Relaxed structures from a DFT study of the gas-phase reaction Hf(CH3O)(MeCp)2(CH3) + C6H5OH → Hf(OC6H5)(CH3O)(MeCp)(CH3) + MeCpH; second reactant: a molecular model of a phenolic hydroxyl, surface modeled: an oxidised carbon mask, or a resist, MeCpH: 1-methylcyclopentadiene

They can include metastable forms and fragments. Learned potentials proposed many of the starting structures.

A free molecule (14 C, 18 H, 1 Hf and 2 O atoms, singlet), relaxed in ωB97X-D3(BJ):
35
pbc="F F F"
Hf 1.395 0.22 -0.114
C 2.471 -0.343 1.767
H 3.337 0.307 1.983
H 1.826 -0.339 2.662
H 2.859 -1.372 1.647
C -1.193 1.257 2.021
H -1.818 2.069 2.427
H -1.863 0.486 1.613
H -0.634 0.815 2.86
C -0.26 1.784 0.965
C 1.032 2.335 1.179
H 1.522 2.442 2.147
C 1.577 2.708 -0.078
H 2.563 3.143 -0.248
C 0.626 2.385 -1.077
H 0.748 2.53 -2.151
C -0.505 1.815 -0.433
H -1.403 1.434 -0.921
C 3.61 0.216 -2.536
H 3.548 1.265 -2.88
H 4.652 0.014 -2.234
H 3.367 -0.441 -3.39
O 2.739 -0.016 -1.472
O 0.081 -1.231 -0.294
C -1.2 -1.646 -0.307
C -2.007 -1.425 -1.433
H -1.572 -0.931 -2.306
C -3.339 -1.841 -1.43
H -3.96 -1.664 -2.314
C -3.881 -2.482 -0.314
H -4.925 -2.807 -0.315
C -3.072 -2.709 0.803
H -3.484 -3.214 1.682
C -1.74 -2.296 0.812
H -1.098 -2.468 1.68

The reactants' complex (20 C, 26 H, 1 Hf and 2 O atoms, singlet), relaxed in ωB97X-D3(BJ):
49
pbc="F F F"
Hf 0.83 1.092 0.732
C 0.246 -0.767 1.878
H 0.685 -0.81 2.891
H 0.577 -1.674 1.344
H -0.847 -0.851 2.003
C 2.564 0.724 -2.356
H 2.072 1.639 -2.718
H 1.947 -0.14 -2.638
H 3.531 0.634 -2.877
C 2.782 0.773 -0.871
C 3.026 1.938 -0.095
H 3.092 2.954 -0.486
C 3.25 1.54 1.255
H 3.492 2.202 2.086
C 3.089 0.142 1.324
H 3.167 -0.473 2.219
C 2.788 -0.33 0.013
H 2.582 -1.363 -0.268
C -2.639 1.61 1.145
H -2.81 1.588 0.06
H -3.461 2.185 1.602
H -2.704 0.578 1.521
C -1.309 2.223 1.482
C -0.549 1.97 2.652
H -0.829 1.282 3.449
C 0.635 2.745 2.601
H 1.415 2.769 3.361
C 0.612 3.493 1.396
H 1.374 4.195 1.06
C -0.585 3.171 0.71
H -0.893 3.574 -0.255
C -0.981 1.051 -2.001
H -1.81 0.333 -2.134
H -0.407 1.082 -2.944
H -1.418 2.051 -1.835
O -0.163 0.663 -0.934
O 0.286 -1.968 -1.621
H 0.136 -1.054 -1.295
C -0.8 -2.739 -1.344
C -0.8 -4.064 -1.799
H 0.067 -4.427 -2.356
C -1.892 -4.888 -1.538
H -1.882 -5.921 -1.898
C -2.995 -4.409 -0.826
H -3.85 -5.06 -0.624
C -2.989 -3.089 -0.373
H -3.843 -2.699 0.19
C -1.901 -2.252 -0.626
H -1.889 -1.223 -0.258
